Relaxed surfaces of CaRhO3 (Cmcm)

Miller indices refer to the conventional cell with roughly a = 3.1 Å, b = 9.8 Å, c = 7.3 Å. A slab's termination, or an adsorbate's site, needn't be the most stable one. Unless it was free, the lattice is the bulk crystal's, which may come from another functional.

A (011) slab (6 Ca, 18 O and 6 Rh atoms, net moment 5.9 μB), relaxed in RPBE:
30
Lattice="3.1697 0 0 0 12.4617 0 0 0 23.09" pbc="T T F"
O 1.585 1.219 7.518
O 0 11.173 7.545
O 1.585 4.543 8.104
Rh 1.585 12.05 8.44
Ca 0 2.578 8.555
Rh 0 5.715 8.59
O 1.585 7.084 8.705
Ca 0 8.951 8.778
O 0 0.365 9.57
O 1.585 10.34 9.599
O 1.585 2.809 10.479
O 0 5.377 10.523
O 0 8.588 11.097
Ca 1.585 0.51 11.43
Rh 0 3.627 11.545
Rh 1.585 9.857 11.545
Ca 1.585 6.743 11.66
O 0 11.127 11.993
O 0 1.876 12.567
O 1.585 4.444 12.611
O 0 6.888 13.52
O 1.585 9.375 13.491
Ca 0 10.764 14.312
O 1.585 0.169 14.385
Rh 0 1.538 14.5
Ca 0 4.675 14.535
Rh 1.585 7.665 14.65
O 1.585 2.71 14.986
O 0 8.542 15.545
O 1.585 6.034 15.572

A (011) slab with H added as an adsorbate (12 Ca, 1 H, 36 O and 12 Rh atoms, net moment 10.8 μB), relaxed in RPBE with the first 36 atoms held:
61
Lattice="6.3393 0 0 0 12.4617 0 0 0 23.09" pbc="T T F"
O 1.585 1.219 6.268
O 4.754 1.219 6.268
O 0 11.173 6.295
O 3.17 11.173 6.295
O 1.585 4.543 6.854
O 4.754 4.543 6.854
Rh 1.585 12.05 7.19
Rh 4.754 12.05 7.19
Ca 0 2.578 7.305
Ca 3.17 2.578 7.305
Rh 0 5.715 7.34
Rh 3.17 5.715 7.34
O 1.585 7.084 7.455
O 4.754 7.084 7.455
Ca 0 8.951 7.528
Ca 3.17 8.951 7.528
O 0 0.365 8.32
O 3.17 0.365 8.32
O 1.585 10.34 8.349
O 4.754 10.34 8.349
O 1.585 2.809 9.229
O 4.754 2.809 9.229
O 0 5.377 9.273
O 3.17 5.377 9.273
O 0 8.588 9.847
O 3.17 8.588 9.847
Ca 1.585 0.51 10.18
Ca 4.754 0.51 10.18
Rh 0 3.627 10.295
Rh 3.17 3.627 10.295
Rh 1.585 9.857 10.295
Rh 4.754 9.857 10.295
Ca 1.585 6.743 10.41
Ca 4.754 6.743 10.41
O 0 11.127 10.743
O 3.17 11.127 10.743
O 0 1.877 11.319
O 3.17 1.877 11.319
O 1.585 4.445 11.36
O 4.754 4.446 11.364
O 1.585 9.384 12.232
O 4.754 9.426 12.248
O 3.177 6.879 12.273
O 6.332 6.879 12.273
O 1.585 0.171 13.146
O 4.754 0.172 13.146
Ca 0.013 10.779 13.074
Ca 3.157 10.779 13.074
Rh 3.171 1.542 13.254
Rh 6.338 1.542 13.254
Ca 0.015 4.67 13.264
Ca 3.155 4.67 13.264
Rh 4.754 7.754 13.32
Rh 1.585 7.648 13.406
O 1.585 2.716 13.741
O 4.754 2.71 13.744
O 1.585 6.002 14.33
O 0.02 8.548 14.285
O 3.149 8.548 14.285
O 4.754 5.971 14.436
H 4.754 6.217 15.372

A (011) slab with OH added as an adsorbate (12 Ca, 1 H, 37 O and 12 Rh atoms, net moment 12.8 μB), relaxed in RPBE with the first 36 atoms held:
62
Lattice="6.3393 0 0 0 12.4617 0 0 0 23.09" pbc="T T F"
O 1.585 1.219 6.268
O 4.754 1.219 6.268
O 0 11.173 6.295
O 3.17 11.173 6.295
O 1.585 4.543 6.854
O 4.754 4.543 6.854
Rh 1.585 12.05 7.19
Rh 4.754 12.05 7.19
Ca 0 2.578 7.305
Ca 3.17 2.578 7.305
Rh 0 5.715 7.34
Rh 3.17 5.715 7.34
O 1.585 7.084 7.455
O 4.754 7.084 7.455
Ca 0 8.951 7.528
Ca 3.17 8.951 7.528
O 0 0.365 8.32
O 3.17 0.365 8.32
O 1.585 10.34 8.349
O 4.754 10.34 8.349
O 1.585 2.809 9.229
O 4.754 2.809 9.229
O 0 5.377 9.273
O 3.17 5.377 9.273
O 0 8.588 9.847
O 3.17 8.588 9.847
Ca 1.585 0.51 10.18
Ca 4.754 0.51 10.18
Rh 0 3.627 10.295
Rh 3.17 3.627 10.295
Rh 1.585 9.857 10.295
Rh 4.754 9.857 10.295
Ca 1.585 6.743 10.41
Ca 4.754 6.743 10.41
O 0 11.127 10.743
O 3.17 11.127 10.743
O 0.003 1.927 11.335
O 3.174 1.891 11.266
O 1.588 4.432 11.366
O 4.749 4.432 11.37
O 1.557 9.369 12.243
O 4.784 9.369 12.243
O 0 6.866 12.261
O 3.169 6.879 12.258
O 1.637 0.156 12.881
O 4.722 0.157 12.884
Ca 3.17 10.734 13.035
Rh 3.18 1.502 13.162
Ca 0.001 10.81 13.192
Rh 0.02 1.399 13.293
Ca 3.17 4.646 13.289
Ca 6.337 4.616 13.277
Rh 1.581 7.644 13.39
Rh 4.758 7.644 13.39
O 1.589 2.625 13.704
O 4.752 2.613 13.758
O 1.582 6.001 14.295
O 4.756 6.002 14.296
O 0 8.501 14.296
O 3.17 8.519 14.281
O 0.085 0.33 15.012
H 5.739 0.666 15.617

A (011) slab with N added as an adsorbate (12 Ca, 1 N, 36 O and 12 Rh atoms, net moment 8.7 μB), relaxed in RPBE with the first 36 atoms held:
61
Lattice="6.3393 0 0 0 12.4617 0 0 0 23.09" pbc="T T F"
O 1.585 1.219 6.268
O 4.754 1.219 6.268
O 0 11.173 6.295
O 3.17 11.173 6.295
O 1.585 4.543 6.854
O 4.754 4.543 6.854
Rh 1.585 12.05 7.19
Rh 4.754 12.05 7.19
Ca 0 2.578 7.305
Ca 3.17 2.578 7.305
Rh 0 5.715 7.34
Rh 3.17 5.715 7.34
O 1.585 7.084 7.455
O 4.754 7.084 7.455
Ca 0 8.951 7.528
Ca 3.17 8.951 7.528
O 0 0.365 8.32
O 3.17 0.365 8.32
O 1.585 10.34 8.349
O 4.754 10.34 8.349
O 1.585 2.809 9.229
O 4.754 2.809 9.229
O 0 5.377 9.273
O 3.17 5.377 9.273
O 0 8.588 9.847
O 3.17 8.588 9.847
Ca 1.585 0.51 10.18
Ca 4.754 0.51 10.18
Rh 0 3.627 10.295
Rh 3.17 3.627 10.295
Rh 1.585 9.857 10.295
Rh 4.754 9.857 10.295
Ca 1.585 6.743 10.41
Ca 4.754 6.743 10.41
O 0 11.127 10.743
O 3.17 11.127 10.743
O 0 1.879 11.335
O 3.17 1.883 11.329
O 1.594 4.491 11.372
O 4.745 4.491 11.372
O 1.625 9.441 12.25
O 4.715 9.441 12.25
O 0 6.903 12.369
O 3.17 6.786 12.549
Ca 0 4.504 13.039
Ca 3.17 4.525 13.147
Ca 0 10.841 13.06
Ca 3.17 10.828 13.117
O 1.587 0.212 13.165
O 4.752 0.212 13.165
Rh 0 1.567 13.278
Rh 3.17 1.57 13.268
Rh 1.548 7.839 13.432
Rh 4.791 7.839 13.432
O 1.587 2.794 13.74
O 4.753 2.794 13.74
O 0 8.817 14.289
O 3.17 8.635 14.353
O 1.121 6.262 14.897
O 5.218 6.262 14.897
N 0 5.886 15.422

A (011) slab with N added as an adsorbate (12 Ca, 1 N, 36 O and 12 Rh atoms, net moment 10.8 μB), relaxed in RPBE with the first 36 atoms held:
61
Lattice="6.3393 0 0 0 12.4617 0 0 0 23.09" pbc="T T F"
O 1.585 1.219 6.268
O 4.754 1.219 6.268
O 0 11.173 6.295
O 3.17 11.173 6.295
O 1.585 4.543 6.854
O 4.754 4.543 6.854
Rh 1.585 12.05 7.19
Rh 4.754 12.05 7.19
Ca 0 2.578 7.305
Ca 3.17 2.578 7.305
Rh 0 5.715 7.34
Rh 3.17 5.715 7.34
O 1.585 7.084 7.455
O 4.754 7.084 7.455
Ca 0 8.951 7.528
Ca 3.17 8.951 7.528
O 0 0.365 8.32
O 3.17 0.365 8.32
O 1.585 10.34 8.349
O 4.754 10.34 8.349
O 1.585 2.809 9.229
O 4.754 2.809 9.229
O 0 5.377 9.273
O 3.17 5.377 9.273
O 0 8.588 9.847
O 3.17 8.588 9.847
Ca 1.585 0.51 10.18
Ca 4.754 0.51 10.18
Rh 0 3.627 10.295
Rh 3.17 3.627 10.295
Rh 1.585 9.857 10.295
Rh 4.754 9.857 10.295
Ca 1.585 6.743 10.41
Ca 4.754 6.743 10.41
O 0 11.127 10.743
O 3.17 11.127 10.743
O 0 1.879 11.306
O 3.17 1.885 11.309
O 1.58 4.427 11.351
O 4.76 4.427 11.351
O 3.17 6.853 12.217
O 0 6.847 12.268
O 1.534 9.39 12.274
O 4.806 9.39 12.274
Ca 0 10.983 12.97
O 1.607 0.208 13.088
O 4.732 0.208 13.088
Ca 3.17 10.689 13.092
Rh 0 1.57 13.242
Rh 3.17 1.562 13.241
Ca 0 4.673 13.317
Ca 3.17 4.666 13.265
Rh 1.589 7.62 13.411
Rh 4.75 7.62 13.411
O 1.582 2.718 13.742
O 4.757 2.718 13.742
O 1.607 5.963 14.329
O 4.732 5.963 14.329
N 0 8.384 14.327
O 3.17 8.495 14.296
O 0 9.431 14.982
